Relaxed crystal structures

NaLuTi2O6 (Pmn21), relaxed in HSEsol:
{"group": "Pmn2_1", "cell": {"a": 7.457, "b": 5.415, "c": 5.196}, "sites": [["Na", "2a", 0, 0.2164, 0], ["Lu", "2a", 0, 0.677, 0.4761], ["Ti", "4b", 0.2479, 0.2358, 0.4848], ["O", "2a", 0, 0.2768, 0.5732], ["O", "2a", 0, 0.7768, 0.8867], ["O", "4b", 0.1951, 0.9421, 0.3071], ["O", "4b", 0.2079, 0.4641, 0.2146]]}
